Relaxed surfaces of COTi4 (I-4m2)

Miller indices refer to the conventional cell with roughly a = 4.2 Å, c = 8.8 Å. A slab's termination, or an adsorbate's site, needn't be the most stable one. Unless it was free, the lattice is the bulk crystal's, which may come from another functional.

A (001) slab (2 C, 2 O and 8 Ti atoms), relaxed in RPBE with the first 6 atoms held:
12
Lattice="4.2183 0 0 0 4.2183 0 0 0 21.7305" pbc="T T F"
O 0 2.109 6.127
Ti 0 0 6.389
Ti 2.109 2.109 6.48
Ti 0 2.109 8.371
C 2.109 2.109 8.508
Ti 2.109 0 8.644
Ti 2.109 2.109 10.614
O 2.109 0 10.726
Ti 0 0 10.903
Ti 2.109 0 12.796
Ti 0 2.109 12.909
C 0 0 13.162

A (001) slab (2 C, 2 O and 8 Ti atoms), relaxed in RPBE with the first 6 atoms held:
12
Lattice="4.2183 0 0 0 4.2183 0 0 0 21.7305" pbc="T T F"
C 0 0 6.061
Ti 0 2.109 6.304
Ti 2.109 0 6.422
Ti 0 0 8.315
O 2.109 0 8.48
Ti 2.109 2.109 8.644
Ti 2.109 0 10.662
C 2.109 2.109 10.69
Ti 0 2.109 10.841
Ti 2.109 2.109 12.739
Ti 0 0 12.827
O 0 2.109 13.099

A (001) slab with CO added as an adsorbate (5 C, 5 O and 16 Ti atoms), relaxed in RPBE with the first 12 atoms held:
26
Lattice="4.2183 4.2183 0 -4.2183 4.2183 0 0 0 21.7305" pbc="T T F"
C 0 0 6.061
C 0 4.218 6.061
Ti 0 2.109 6.304
Ti 0 6.328 6.304
Ti -2.109 4.218 6.422
Ti 2.109 4.218 6.422
Ti 0 0 8.315
Ti 0 4.218 8.315
O -2.109 4.218 8.48
O 2.109 4.218 8.48
Ti -2.109 2.109 8.644
Ti 2.109 2.109 8.644
Ti 1.999 4.215 10.622
C 2.11 2.112 10.695
Ti -1.993 4.217 10.702
C 2.099 6.319 10.726
Ti -0.003 2.017 10.793
Ti -0.002 6.416 10.8
Ti 2.085 2.142 12.737
Ti 0.016 0.019 12.826
Ti -2.102 2.188 12.792
Ti -0.052 4.244 12.921
O 0.024 2.077 12.967
C -2.169 4.287 13.116
O -0.011 6.368 13.061
O -1.503 3.695 14.227

A (001) slab with CO added as an adsorbate (5 C, 5 O and 16 Ti atoms), relaxed in RPBE with the first 12 atoms held:
26
Lattice="4.2183 4.2183 0 -4.2183 4.2183 0 0 0 21.7305" pbc="T T F"
O 0 2.109 6.127
O 0 6.328 6.127
Ti 0 0 6.389
Ti 0 4.218 6.389
Ti -2.109 2.109 6.48
Ti 2.109 2.109 6.48
Ti 0 2.109 8.371
Ti 0 6.328 8.371
C -2.109 2.109 8.508
C 2.109 2.109 8.508
Ti -2.109 4.218 8.644
Ti 2.109 4.218 8.644
Ti -2.033 2.106 10.637
Ti 2.036 2.104 10.57
O -2.106 4.224 10.724
O 2.098 4.202 10.783
Ti 0.008 4.289 10.843
Ti -0.013 8.369 10.833
Ti -2.116 4.215 12.761
Ti 2.105 4.276 12.878
C 0.032 8.393 12.911
C 0.003 4.205 13.005
Ti 0.001 6.327 12.962
Ti -0.061 2.107 13.114
C 2.044 6.384 13.17
O 2.643 5.732 14.283
